Relaxed structures: amorphous GaTaO4 on 4H-SiC

The learned potential PET-MAD made the insulator by melting and quenching. DFT then relaxed each cell, the stacks only partly.

A periodic stack with two interfaces, and hydrogen caps where the channel is cut (C120Ga17H24O80Si120Ta17), relaxed in r2SCAN:
378
Lattice="9.2284 5.328 0 -9.2284 5.328 0 0 0 45.1029" pbc="T T T"
Si -1.553 2.613 0.015
Si -6.162 5.321 0.017
Si -3.108 5.324 -0.002
Si 3.076 5.338 0.022
Si -1.55 7.98 0.022
Si 6.169 5.303 0.057
Si 4.611 7.986 0.074
Si 0.022 10.631 0.089
C 0.006 1.765 0.628
C 3.061 1.803 0.551
C -4.622 4.439 0.648
C -1.546 4.413 0.58
C 4.612 4.442 0.629
C 1.521 4.455 0.583
C 0.007 7.094 0.552
C 6.151 7.081 0.646
C 1.543 9.739 0.637
C -3.081 7.098 0.651
C 3.078 7.095 0.682
C -1.524 9.749 0.664
Si 0.005 1.777 2.513
Si 3.072 1.786 2.48
Si -4.615 4.441 2.52
Si -1.537 4.433 2.493
Si 1.532 4.443 2.49
Si 4.613 4.441 2.518
Si -3.079 7.102 2.519
Si 0.005 7.099 2.486
Si 3.073 7.102 2.533
Si 6.153 7.098 2.529
Si -1.536 9.762 2.536
Si 1.54 9.757 2.519
C -1.538 0.888 3.142
C 1.538 0.888 3.142
C -6.152 3.552 3.142
C -3.076 3.552 3.142
C 0 3.552 3.142
C 3.076 3.552 3.142
C 6.152 3.552 3.142
C -4.614 6.216 3.142
C -1.538 6.216 3.142
C 1.538 6.216 3.142
C 4.614 6.216 3.142
C 0 8.88 3.142
Si -1.538 0.888 5.036
Si 1.538 0.888 5.036
Si -6.152 3.552 5.036
Si -3.076 3.552 5.036
Si 0 3.552 5.036
Si 3.076 3.552 5.036
Si 6.152 3.552 5.036
Si -4.614 6.216 5.036
Si -1.538 6.216 5.036
Si 1.538 6.216 5.036
Si 4.614 6.216 5.036
Si 0 8.88 5.036
C -3.076 1.776 5.666
C 0 1.776 5.666
C 3.076 1.776 5.666
C -7.69 4.44 5.666
C -4.614 4.44 5.666
C -1.538 4.44 5.666
C 1.538 4.44 5.666
C 4.614 4.44 5.666
C 7.69 4.44 5.666
C -3.076 7.104 5.666
C 0 7.104 5.666
C 3.076 7.104 5.666
Si -3.076 1.776 7.554
Si 0 1.776 7.554
Si 3.076 1.776 7.554
Si -7.69 4.44 7.554
Si -4.614 4.44 7.554
Si -1.538 4.44 7.554
Si 1.538 4.44 7.554
Si 4.614 4.44 7.554
Si 7.69 4.44 7.554
Si -3.076 7.104 7.554
Si 0 7.104 7.554
Si 3.076 7.104 7.554
C 0 0 8.178
C -4.614 2.664 8.178
C -1.538 2.664 8.178
C 1.538 2.664 8.178
C 4.614 2.664 8.178
C -6.152 5.328 8.178
C -3.076 5.328 8.178
C 0 5.328 8.178
C 3.076 5.328 8.178
C 6.152 5.328 8.178
C -1.538 7.992 8.178
C 1.538 7.992 8.178
Si 0 0 10.071
Si -4.614 2.664 10.071
Si -1.538 2.664 10.071
Si 1.538 2.664 10.071
Si 4.614 2.664 10.071
Si -6.152 5.328 10.071
Si -3.076 5.328 10.071
Si 0 5.328 10.071
Si 3.076 5.328 10.071
Si 6.152 5.328 10.071
Si -1.538 7.992 10.071
Si 1.538 7.992 10.071
C -3.076 1.776 10.702
C 0 1.776 10.702
C 3.076 1.776 10.702
C -7.69 4.44 10.702
C -4.614 4.44 10.702
C -1.538 4.44 10.702
C 1.538 4.44 10.702
C 4.614 4.44 10.702
C 7.69 4.44 10.702
C -3.076 7.104 10.702
C 0 7.104 10.702
C 3.076 7.104 10.702
H -3.076 1.776 11.772
H 0 1.776 11.772
H 3.076 1.776 11.772
H -7.69 4.44 11.772
H -4.614 4.44 11.772
H -1.538 4.44 11.772
H 1.538 4.44 11.772
H 4.614 4.44 11.772
H 7.69 4.44 11.772
H -3.076 7.104 11.772
H 0 7.104 11.772
H 3.076 7.104 11.772
H -3.076 1.776 15.632
H 0 1.776 15.632
H 3.076 1.776 15.632
H -7.69 4.44 15.632
H -4.614 4.44 15.632
H -1.538 4.44 15.632
H 1.538 4.44 15.632
H 4.614 4.44 15.632
H 7.69 4.44 15.632
H -3.076 7.104 15.632
H 0 7.104 15.632
H 3.076 7.104 15.632
C -3.076 1.776 16.702
C 0 1.776 16.702
C 3.076 1.776 16.702
C -7.69 4.44 16.702
C -4.614 4.44 16.702
C -1.538 4.44 16.702
C 1.538 4.44 16.702
C 4.614 4.44 16.702
C 7.69 4.44 16.702
C -3.076 7.104 16.702
C 0 7.104 16.702
C 3.076 7.104 16.702
Si 0 0 17.333
Si -4.614 2.664 17.333
Si -1.538 2.664 17.333
Si 1.538 2.664 17.333
Si 4.614 2.664 17.333
Si -6.152 5.328 17.333
Si -3.076 5.328 17.333
Si 0 5.328 17.333
Si 3.076 5.328 17.333
Si 6.152 5.328 17.333
Si -1.538 7.992 17.333
Si 1.538 7.992 17.333
C 0 0 19.227
C -4.614 2.664 19.227
C -1.538 2.664 19.227
C 1.538 2.664 19.227
C 4.614 2.664 19.227
C -6.152 5.328 19.227
C -3.076 5.328 19.227
C 0 5.328 19.227
C 3.076 5.328 19.227
C 6.152 5.328 19.227
C -1.538 7.992 19.227
C 1.538 7.992 19.227
Si -3.076 1.776 19.85
Si 0 1.776 19.85
Si 3.076 1.776 19.85
Si -7.69 4.44 19.85
Si -4.614 4.44 19.85
Si -1.538 4.44 19.85
Si 1.538 4.44 19.85
Si 4.614 4.44 19.85
Si 7.69 4.44 19.85
Si -3.076 7.104 19.85
Si 0 7.104 19.85
Si 3.076 7.104 19.85
C -3.076 1.776 21.738
C 0 1.776 21.738
C 3.076 1.776 21.738
C -7.69 4.44 21.738
C -4.614 4.44 21.738
C -1.538 4.44 21.738
C 1.538 4.44 21.738
C 4.614 4.44 21.738
C 7.69 4.44 21.738
C -3.076 7.104 21.738
C 0 7.104 21.738
C 3.076 7.104 21.738
Si -1.538 0.888 22.369
Si 1.538 0.888 22.369
Si -6.152 3.552 22.369
Si -3.076 3.552 22.369
Si 0 3.552 22.369
Si 3.076 3.552 22.369
Si 6.152 3.552 22.369
Si -4.614 6.216 22.369
Si -1.538 6.216 22.369
Si 1.538 6.216 22.369
Si 4.614 6.216 22.369
Si 0 8.88 22.369
C -1.538 0.888 24.262
C 1.538 0.888 24.262
C -6.152 3.552 24.262
C -3.076 3.552 24.262
C 0 3.552 24.262
C 3.076 3.552 24.262
C 6.152 3.552 24.262
C -4.614 6.216 24.262
C -1.538 6.216 24.262
C 1.538 6.216 24.262
C 4.614 6.216 24.262
C 0 8.88 24.262
Si -0.006 1.776 24.848
Si -3.079 1.778 24.926
Si -4.617 4.433 24.899
Si -1.546 4.446 24.874
Si 1.537 4.449 24.874
Si 4.625 4.444 24.897
Si 7.691 4.44 24.892
Si -6.142 7.098 24.882
Si -3.076 7.106 24.909
Si 0 7.103 24.872
Si 3.078 7.103 24.901
Si 1.539 9.758 24.919
C -0.005 1.793 26.743
C -1.549 4.458 26.722
C 0.011 7.097 26.724
C -4.623 4.434 26.762
C 4.633 4.446 26.773
C 1.539 4.458 26.843
C 7.698 4.45 26.765
C -6.132 7.1 26.841
C -3.079 7.108 26.809
C 3.069 7.091 26.781
C 1.535 9.759 26.829
C -3.071 1.78 26.858
Si 1.539 2.661 27.088
Si 0 0.018 27.409
Si -1.527 2.722 27.4
Si -3.096 5.313 27.4
Si 3.128 5.329 27.435
Si 6.171 5.309 27.444
Si -0.056 5.354 27.391
Si -1.507 7.991 27.357
Si 1.523 7.958 27.412
Si 4.581 8.006 27.446
Si 4.65 2.7 27.464
Si -6.139 5.289 27.483
O -0.064 0.271 28.991
O -1.383 2.922 29.006
O -3.102 5.166 29.014
O -0.224 5.433 29.016
O -1.313 8.012 28.955
O 4.675 2.863 29.082
O 6.203 5.168 29.106
O -6.069 5.294 29.078
O 3.269 5.326 29.067
O 1.467 7.742 29.069
O 4.355 8.039 29.063
Ga 7.786 5.283 30.116
Ga 3.071 6.947 30.122
Ta -1.625 4.428 30.259
Ga -5 4.468 30.362
Ta -0.128 7.381 30.377
Ta 4.676 4.132 30.567
O 1.463 6.085 31.031
O -1.496 6.219 30.972
O -0.679 9.214 30.999
O -3.248 3.685 31.051
O 4.507 6.035 31.152
O 3.174 8.441 31.293
O -1.791 1.21 31.451
O 3.256 3.308 31.454
O -0.367 3.77 31.525
O -5.118 5.785 31.644
O 6.093 3.778 31.662
Ga 5.738 7.297 31.746
Ga -6.431 6.905 31.885
Ga -0.445 2.162 32.428
O 0.153 7.618 32.36
O 1.182 1.372 32.682
Ga -1.385 8.764 32.73
Ta 0.985 5.836 32.888
Ga 3.185 8.348 33.138
O -4.252 2.497 33.378
O -0.79 5.757 33.584
O 2.261 6.84 33.731
O -1.596 2.438 33.836
O -0.53 10.077 33.81
O -6.711 4.54 33.881
O 1.298 4.251 34.041
O -2.165 7.983 34.259
Ta -8.226 5.198 34.733
O 5.889 5.551 34.748
Ta -3.028 2.01 34.945
Ta -1.625 6.131 35.226
O 0.781 1.683 35.48
Ga 6.648 4.028 35.465
O -3.281 5.441 35.697
Ta 0.896 3.549 35.75
O -0.768 4.472 35.763
O -4.405 2.995 36.009
O 2.782 3.511 36.171
O 1.097 9.375 36.16
O -1.959 1.937 36.532
O 5.466 3.169 36.521
O -5.526 6.148 36.503
O -0.793 7.139 36.498
O 7.879 4.71 36.639
Ta -4.434 4.547 37.04
Ta 3.915 2.488 37.233
Ga -0.135 8.643 37.346
O 0.87 4.3 37.644
Ta -1.488 0.876 38.031
O -6.013 4.278 38.178
O 0.323 0.677 38.414
O -3.219 4.514 38.404
O 1.388 7.325 38.465
O 2.717 2.219 38.818
O 3.171 4.889 38.808
O 6.162 5.359 38.769
O -3.888 7.237 38.832
O -1 8.681 38.935
O 4.275 7.423 39.019
Ta 1.235 5.37 39.105
O -1.636 2.377 39.159
O -0.848 5.761 39.236
Ga -2.029 7.28 39.329
Ga -1.774 4.134 39.528
Ta 2.625 8.406 39.486
Ta 4.611 5.722 39.709
Ga 1.431 1.085 39.822
Ga -5.153 7.6 40.148
O -7.647 4.536 40.406
O 1.064 4.226 40.557
O 2.344 6.626 40.688
O 4.845 3.772 40.866
O -6.282 6.587 41.101
O 0.097 1.66 41.209
O -5.601 3.412 41.25
O -2.437 7.17 41.235
O 7.392 4.757 41.316
O -1.506 4.226 41.381
O 4.902 6.319 41.472
Ga -6.427 4.935 41.86
Ga 0.252 3.688 42.127
Ta -3.014 8.836 42.284
Ta -1.13 0.832 42.35
Ga -1.808 5.773 42.386
Ta 3.318 7.047 42.401
O -0.169 5.287 43.34
O 1.29 2.844 43.396
O 1.822 7.896 43.426
O -1.556 2.355 43.46
O 4.853 2.866 43.466
O 6.373 5.175 43.506
O -6.231 5.312 43.539
O -3.163 5.38 43.492
O 3.106 5.471 43.482
O -1.657 7.971 43.471
O -0.003 10.605 43.512
O 4.583 7.901 43.56
Si 1.496 2.698 45.001
Si -0.024 5.316 45.027
Si 4.633 2.674 45.097
Si 1.583 7.973 45.059

A periodic stack with two interfaces, and hydrogen caps where the channel is cut (C120Ga17H24O80Si120Ta17), relaxed in r2SCAN:
378
Lattice="9.2284 5.328 0 -9.2284 5.328 0 0 0 45.1038" pbc="T T T"
Si 1.512 2.639 0
Si -4.578 2.675 0.014
Si -1.529 2.668 -0.002
Si 0.002 5.323 0.009
Si 6.173 5.343 0.022
Si 3.043 5.335 0.104
Si -4.625 7.971 0.056
C -0.008 1.749 0.615
C -3.058 1.771 0.641
C 3.063 1.785 0.64
C -1.536 4.441 0.635
C 1.526 4.419 0.637
C 4.616 4.444 0.633
C -4.617 4.454 0.602
C -3.081 7.09 0.602
C -0.007 7.091 0.642
C 3.083 7.117 0.602
C -1.528 9.752 0.573
C 1.554 9.755 0.631
Si -3.069 1.774 2.522
Si -0.003 1.768 2.507
Si 3.071 1.777 2.523
Si -4.615 4.444 2.504
Si -1.538 4.442 2.513
Si 1.532 4.432 2.527
Si 4.616 4.441 2.531
Si -3.074 7.097 2.509
Si -0.004 7.101 2.514
Si 3.077 7.112 2.513
Si -1.532 9.765 2.496
Si 1.542 9.764 2.51
C -1.538 0.888 3.142
C 1.538 0.888 3.142
C -6.152 3.552 3.142
C -3.076 3.552 3.142
C 0 3.552 3.142
C 3.076 3.552 3.142
C 6.152 3.552 3.142
C -4.614 6.216 3.142
C -1.538 6.216 3.142
C 1.538 6.216 3.142
C 4.614 6.216 3.142
C 0 8.88 3.142
Si -1.538 0.888 5.036
Si 1.538 0.888 5.036
Si -6.152 3.552 5.036
Si -3.076 3.552 5.036
Si 0 3.552 5.036
Si 3.076 3.552 5.036
Si 6.152 3.552 5.036
Si -4.614 6.216 5.036
Si -1.538 6.216 5.036
Si 1.538 6.216 5.036
Si 4.614 6.216 5.036
Si 0 8.88 5.036
C -3.076 1.776 5.666
C 0 1.776 5.666
C 3.076 1.776 5.666
C -7.69 4.44 5.666
C -4.614 4.44 5.666
C -1.538 4.44 5.666
C 1.538 4.44 5.666
C 4.614 4.44 5.666
C 7.69 4.44 5.666
C -3.076 7.104 5.666
C 0 7.104 5.666
C 3.076 7.104 5.666
Si -3.076 1.776 7.554
Si 0 1.776 7.554
Si 3.076 1.776 7.554
Si -7.69 4.44 7.554
Si -4.614 4.44 7.554
Si -1.538 4.44 7.554
Si 1.538 4.44 7.554
Si 4.614 4.44 7.554
Si 7.69 4.44 7.554
Si -3.076 7.104 7.554
Si 0 7.104 7.554
Si 3.076 7.104 7.554
C 0 0 8.178
C -4.614 2.664 8.178
C -1.538 2.664 8.178
C 1.538 2.664 8.178
C 4.614 2.664 8.178
C -6.152 5.328 8.178
C -3.076 5.328 8.178
C 0 5.328 8.178
C 3.076 5.328 8.178
C 6.152 5.328 8.178
C -1.538 7.992 8.178
C 1.538 7.992 8.178
Si 0 0 10.071
Si -4.614 2.664 10.071
Si -1.538 2.664 10.071
Si 1.538 2.664 10.071
Si 4.614 2.664 10.071
Si -6.152 5.328 10.071
Si -3.076 5.328 10.071
Si 0 5.328 10.071
Si 3.076 5.328 10.071
Si 6.152 5.328 10.071
Si -1.538 7.992 10.071
Si 1.538 7.992 10.071
C -3.076 1.776 10.702
C 0 1.776 10.702
C 3.076 1.776 10.702
C -7.69 4.44 10.702
C -4.614 4.44 10.702
C -1.538 4.44 10.702
C 1.538 4.44 10.702
C 4.614 4.44 10.702
C 7.69 4.44 10.702
C -3.076 7.104 10.702
C 0 7.104 10.702
C 3.076 7.104 10.702
H -3.076 1.776 11.772
H 0 1.776 11.772
H 3.076 1.776 11.772
H -7.69 4.44 11.772
H -4.614 4.44 11.772
H -1.538 4.44 11.772
H 1.538 4.44 11.772
H 4.614 4.44 11.772
H 7.69 4.44 11.772
H -3.076 7.104 11.772
H 0 7.104 11.772
H 3.076 7.104 11.772
H -3.076 1.776 15.632
H 0 1.776 15.632
H 3.076 1.776 15.632
H -7.69 4.44 15.632
H -4.614 4.44 15.632
H -1.538 4.44 15.632
H 1.538 4.44 15.632
H 4.614 4.44 15.632
H 7.69 4.44 15.632
H -3.076 7.104 15.632
H 0 7.104 15.632
H 3.076 7.104 15.632
C -3.076 1.776 16.702
C 0 1.776 16.702
C 3.076 1.776 16.702
C -7.69 4.44 16.702
C -4.614 4.44 16.702
C -1.538 4.44 16.702
C 1.538 4.44 16.702
C 4.614 4.44 16.702
C 7.69 4.44 16.702
C -3.076 7.104 16.702
C 0 7.104 16.702
C 3.076 7.104 16.702
Si 0 0 17.333
Si -4.614 2.664 17.333
Si -1.538 2.664 17.333
Si 1.538 2.664 17.333
Si 4.614 2.664 17.333
Si -6.152 5.328 17.333
Si -3.076 5.328 17.333
Si 0 5.328 17.333
Si 3.076 5.328 17.333
Si 6.152 5.328 17.333
Si -1.538 7.992 17.333
Si 1.538 7.992 17.333
C 0 0 19.227
C -4.614 2.664 19.227
C -1.538 2.664 19.227
C 1.538 2.664 19.227
C 4.614 2.664 19.227
C -6.152 5.328 19.227
C -3.076 5.328 19.227
C 0 5.328 19.227
C 3.076 5.328 19.227
C 6.152 5.328 19.227
C -1.538 7.992 19.227
C 1.538 7.992 19.227
Si -3.076 1.776 19.85
Si 0 1.776 19.85
Si 3.076 1.776 19.85
Si -7.69 4.44 19.85
Si -4.614 4.44 19.85
Si -1.538 4.44 19.85
Si 1.538 4.44 19.85
Si 4.614 4.44 19.85
Si 7.69 4.44 19.85
Si -3.076 7.104 19.85
Si 0 7.104 19.85
Si 3.076 7.104 19.85
C -3.076 1.776 21.738
C 0 1.776 21.738
C 3.076 1.776 21.738
C -7.69 4.44 21.738
C -4.614 4.44 21.738
C -1.538 4.44 21.738
C 1.538 4.44 21.738
C 4.614 4.44 21.738
C 7.69 4.44 21.738
C -3.076 7.104 21.738
C 0 7.104 21.738
C 3.076 7.104 21.738
Si -1.538 0.888 22.369
Si 1.538 0.888 22.369
Si -6.152 3.552 22.369
Si -3.076 3.552 22.369
Si 0 3.552 22.369
Si 3.076 3.552 22.369
Si 6.152 3.552 22.369
Si -4.614 6.216 22.369
Si -1.538 6.216 22.369
Si 1.538 6.216 22.369
Si 4.614 6.216 22.369
Si 0 8.88 22.369
C -1.538 0.888 24.262
C 1.538 0.888 24.262
C -6.152 3.552 24.262
C -3.076 3.552 24.262
C 0 3.552 24.262
C 3.076 3.552 24.262
C 6.152 3.552 24.262
C -4.614 6.216 24.262
C -1.538 6.216 24.262
C 1.538 6.216 24.262
C 4.614 6.216 24.262
C 0 8.88 24.262
Si -3.078 1.777 24.882
Si -0.002 1.766 24.861
Si -7.686 4.44 24.887
Si -4.621 4.434 24.914
Si -1.536 4.442 24.882
Si 1.54 4.45 24.895
Si 4.616 4.435 24.935
Si 7.687 4.443 24.882
Si -6.144 7.101 24.878
Si -3.081 7.105 24.893
Si -0.001 7.104 24.917
Si 3.08 7.105 24.902
C 0 1.749 26.725
C -1.534 4.44 26.748
C -3.07 1.785 26.756
C -7.684 4.441 26.762
C -4.632 4.433 26.831
C 1.541 4.46 26.778
C 7.681 4.453 26.756
C -6.146 7.103 26.751
C -3.088 7.1 26.78
C -0.007 7.116 26.848
C 3.088 7.108 26.785
C 4.622 4.431 26.893
Si -1.515 2.662 27.311
Si 1.527 2.662 27.263
Si -6.18 5.346 27.437
Si -3.071 5.309 27.392
Si 6.18 5.367 27.438
Si -1.571 8.024 27.378
Si 1.561 8.01 27.406
Si 4.637 7.974 27.432
Si 0.006 10.63 27.374
Si -0.011 5.315 27.452
Si 3.067 5.353 27.477
Si -4.633 7.947 27.459
O 1.465 2.61 28.883
O -1.442 2.656 28.948
O -3.047 5.342 29.008
O 1.72 8.094 29.046
O -1.821 8.18 29.032
O -0.008 10.441 29.011
O -0.052 5.26 29.075
O -6.364 5.488 29.08
O 3.049 5.486 29.098
O 6.39 5.551 29.074
O -4.7 7.665 29.147
O 4.734 7.813 29.096
Ga -2.988 6.926 29.861
Ga -0.378 3.834 30.132
Ga 3.052 7.038 30.078
Ta 2.57 1.956 30.297
Ga 1.592 9.627 30.325
Ta 7.74 4.56 30.364
Ta -2.85 2.177 30.474
O 1.159 3.376 31.114
O -1.906 3.606 31.164
O 7.567 6.222 31.229
O 2.787 8.494 31.246
O -0.043 9.121 31.221
O -7.419 5.951 31.262
O -2.796 9.024 31.435
O -2.195 6.554 31.453
O 3.49 2.907 31.633
O 5.001 7.422 31.681
O 2.747 5.975 31.845
Ta 2.323 4.275 32.482
Ta -2.243 7.797 32.847
Ta 3.506 7.894 33.044
O -3.86 7.268 33.558
O 0.849 4.198 33.659
O -5.867 4.259 33.729
O -1.899 9.446 33.924
O 3.48 3.975 33.988
O 1.909 7.339 33.974
O -0.895 7.017 34.065
O 4.754 7.077 34.209
O -0.827 1.554 34.254
O 0.726 9.711 34.522
Ga 0.432 2.808 34.748
O 2.11 1.828 34.764
Ta 4.086 2.381 34.864
Ga -6.878 5.261 34.982
Ta 0.465 7.806 35.073
Ta 8.113 5.308 35.165
O -4.987 5.938 35.599
Ga 5.065 7.188 35.964
O 5.027 3.309 36.145
O 6.506 5.653 36.249
O -0.206 3.392 36.431
O 1.177 6.763 36.538
O 3.46 8.172 36.466
O -0.456 8.884 36.506
O 0.038 0.705 36.613
O -3.39 3.534 36.589
O -6.91 5.045 36.882
Ga -5.046 4.597 36.979
Ga -1.752 3.998 37.232
O 4.255 5.966 37.283
Ta 5.468 4.419 37.666
Ga 0.747 9.804 37.692
Ga -0.004 2.029 37.837
Ta 2.554 7.03 37.826
O -1.593 5.558 38.153
O -2.613 8.334 38.325
O -4.399 5.664 38.392
O -1.698 2.623 38.587
O 4.026 3.64 38.588
O 1.304 2.833 38.799
O 1.684 8.47 38.787
O 2.21 5.51 38.95
Ta -2.906 6.58 38.963
O 4.118 7.978 39.024
O -0.027 0.291 39.052
O 6.336 5.597 39.127
Ga -3.424 2.086 39.209
Ta 2.492 3.801 39.783
Ta 7.941 5.948 40.399
Ga 2.986 8.617 40.517
O -2.83 6.701 40.798
O -2.768 1.994 41.024
O 2.698 1.994 40.996
O 4.213 4.352 40.977
O -4.593 4.122 41.145
O -7.577 4.503 41.292
O 1.37 4.454 41.329
O 2.923 7.019 41.339
O -1.278 9.75 41.315
O -0.012 1.725 41.412
O -0.072 7.14 41.432
O -1.54 4.434 41.51
Ga 1.461 6.268 42.044
Ta -7.452 6.228 42.126
Ta -3.208 3.56 42.176
Ga -1.614 6.299 42.155
Ga -0.035 3.545 42.328
Ga 0.031 8.807 42.377
Ta 4.52 4.461 42.719
O 1.382 2.555 43.45
O -2.993 5.281 43.419
O -1.517 7.882 43.429
O 0.194 10.511 43.433
O -4.343 2.759 43.51
O -1.531 2.774 43.47
O 4.561 2.759 43.491
O 0.066 5.271 43.46
O 3.023 5.287 43.526
O 6.04 5.33 43.452
O -6.239 5.581 43.48
O 1.396 7.917 43.471
Si -6.163 5.347 45.099
Si -3.066 5.316 45.075
Si -1.539 7.957 45.071
Si 1.518 7.984 45.091
Si 0.033 10.626 45.066
